Relaxed structures: I4/mmm In(001) on C2/m Nb2Se(001)

9 cells of In(001) on 4 of Nb2Se(001), with [210] along [1-10]; the film is strained by +0.7% and −3.2% in the plane and +3.0% along its normal. The learned potential PET-MAD placed the film on the substrate, for up to three pairs of terminations. DFT then relaxed up to 6 Å on each side of the interface, with the rest of the substrate held and the rest of the film rigid, and the same atoms of each slab alone.

The interface (In45Nb64Se32), relaxed in r2SCAN+rVV10:
141
Lattice="1.7132 6.9977 0 -13.7055 0 0 0 0 43.2" pbc="T T F"
Se -10.283 1.234 7.403
Se -6.857 1.234 7.403
Se -3.431 1.234 7.403
Se -0.004 1.234 7.403
Nb -11.997 3.225 7.623
Nb -8.57 3.225 7.623
Nb -5.144 3.225 7.623
Nb -1.717 3.225 7.623
Se -10.283 5.236 7.795
Se -6.856 5.236 7.795
Se -3.43 5.236 7.795
Se -0.004 5.236 7.795
Nb -11.994 0.485 9.446
Nb -8.568 0.485 9.446
Nb -5.142 0.485 9.446
Nb -1.715 0.485 9.446
Nb -10.283 2.92 9.666
Nb -6.856 2.92 9.666
Nb -3.43 2.92 9.666
Nb -0.004 2.92 9.666
Nb -11.997 5.219 9.855
Nb -8.57 5.219 9.855
Nb -5.144 5.219 9.855
Nb -1.717 5.219 9.855
Nb -10.279 0.61 11.772
Nb -6.853 0.61 11.772
Nb -3.426 0.61 11.772
Nb 0 0.61 11.772
Nb -11.992 2.841 11.963
Nb -8.566 2.841 11.963
Nb -5.14 2.841 11.963
Nb -1.713 2.841 11.963
Nb -10.279 5.236 12.177
Nb -6.853 5.236 12.177
Nb -3.426 5.236 12.177
Nb 0 5.236 12.177
Se -11.992 0.57 13.762
Se -8.566 0.57 13.762
Se -5.14 0.57 13.762
Se -1.713 0.57 13.762
Se -11.992 4.571 14.166
Se -8.566 4.571 14.166
Se -5.14 4.571 14.166
Se -1.713 4.571 14.166
Nb -10.279 2.57 14.327
Nb -6.853 2.57 14.327
Nb -3.426 2.57 14.327
Nb 0 2.57 14.327
Nb -11.992 3.608 16.613
Nb -8.566 3.608 16.613
Nb -5.14 3.608 16.613
Nb -1.713 3.608 16.613
Se -10.279 1.607 16.774
Se -6.853 1.607 16.774
Se -3.426 1.607 16.774
Se 0 1.607 16.774
Se -10.279 5.608 17.178
Se -6.853 5.608 17.178
Se -3.426 5.608 17.178
Se 0 5.608 17.178
Nb -11.992 0.942 18.763
Nb -8.566 0.942 18.763
Nb -5.14 0.942 18.763
Nb -1.713 0.942 18.763
Nb -10.279 3.337 18.976
Nb -6.853 3.337 18.976
Nb -3.426 3.337 18.976
Nb 0 3.337 18.976
Nb -11.99 5.565 19.159
Nb -8.567 5.565 19.168
Nb -5.138 5.564 19.168
Nb -1.713 5.57 19.161
Nb -10.269 1.024 21.077
Nb -6.847 1.031 21.081
Nb -3.425 1.024 21.077
Nb 0.005 1.018 21.069
Nb -11.986 3.259 21.265
Nb -8.547 3.255 21.285
Nb -5.147 3.261 21.29
Nb -1.704 3.259 21.257
Nb -10.272 5.661 21.443
Nb -3.419 5.675 21.438
Nb 0.006 5.67 21.45
Nb -6.842 5.657 21.465
Se -11.995 0.968 23.055
Se -8.544 1.031 23.064
Se -5.143 1.006 23.057
Se -1.7 0.975 23.063
Se -8.555 4.974 23.431
Nb -3.364 2.992 23.487
Nb 0.003 2.975 23.523
Se -11.987 5.009 23.452
Se -5.106 4.98 23.458
Se -1.702 5.017 23.456
Nb -10.348 2.958 23.57
Nb -6.832 2.972 23.799
In -10.453 0.431 25.881
In -13.568 0.13 26.127
In -7.191 0.831 26.057
In -4.599 2.429 26.063
In -1.608 3.001 26.07
In -12.204 3.28 26.101
In -9.076 3.327 26.121
In -6.516 4.934 26.208
In -1.19 6.576 26.2
In -9.296 5.624 28.309
In -4.981 0.403 28.414
In -1.95 4.57 28.611
In -12.41 5.064 28.569
In -1.549 1.194 28.734
In -11.918 1.722 28.736
In -5.117 3.568 28.778
In -6.23 6.492 28.802
In -8.578 2.556 28.909
In -9.83 0.676 31.14
In -6.594 1.453 31.14
In -3.358 2.231 31.14
In -0.122 3.008 31.14
In -10.592 3.786 31.14
In -7.356 4.563 31.14
In -4.12 5.341 31.14
In -0.884 6.118 31.14
In -11.353 6.896 31.14
In -4.595 0.279 33.53
In -1.359 1.057 33.53
In -11.828 1.834 33.53
In -8.592 2.612 33.53
In -5.356 3.389 33.53
In -2.12 4.167 33.53
In 1.116 4.944 33.53
In -9.354 5.722 33.53
In -6.118 6.5 33.53
In -9.829 0.674 35.934
In -6.593 1.451 35.934
In -3.357 2.229 35.934
In -0.121 3.006 35.934
In -10.591 3.784 35.934
In -7.355 4.561 35.934
In -4.119 5.339 35.934
In -0.883 6.116 35.934
In -11.352 6.894 35.934

The strained slab of I4/mmm In(001) alone (In45), relaxed in r2SCAN+rVV10:
45
Lattice="1.7132 6.9977 0 -13.7055 0 0 0 0 23.04" pbc="T T F"
In -9.813 0.666 6.56
In -6.575 1.444 6.556
In -3.342 2.224 6.555
In -0.107 3 6.56
In -10.578 3.776 6.562
In -7.344 4.552 6.558
In -4.101 5.334 6.558
In -0.865 6.112 6.559
In -11.333 6.887 6.56
In -4.574 0.29 9.02
In -1.339 1.067 9.018
In -11.809 1.842 9.02
In -8.572 2.616 9.02
In -5.339 3.397 9.016
In -2.104 4.176 9.019
In 1.133 4.953 9.02
In -9.335 5.728 9.021
In -6.098 6.505 9.016
In -9.808 0.726 11.524
In -6.572 1.504 11.524
In -3.336 2.281 11.524
In -0.1 3.059 11.524
In -10.57 3.836 11.524
In -7.334 4.614 11.524
In -4.098 5.391 11.524
In -0.862 6.169 11.524
In -11.331 6.946 11.524
In -4.573 0.33 13.913
In -1.337 1.107 13.913
In -11.806 1.885 13.913
In -8.57 2.662 13.913
In -5.334 3.44 13.913
In -2.098 4.217 13.913
In 1.138 4.995 13.913
In -9.332 5.772 13.913
In -6.096 6.55 13.913
In -9.807 0.724 16.317
In -6.571 1.501 16.317
In -3.335 2.279 16.317
In -0.099 3.056 16.317
In -10.569 3.834 16.317
In -7.333 4.611 16.317
In -4.097 5.389 16.317
In -0.861 6.166 16.317
In -11.33 6.944 16.317
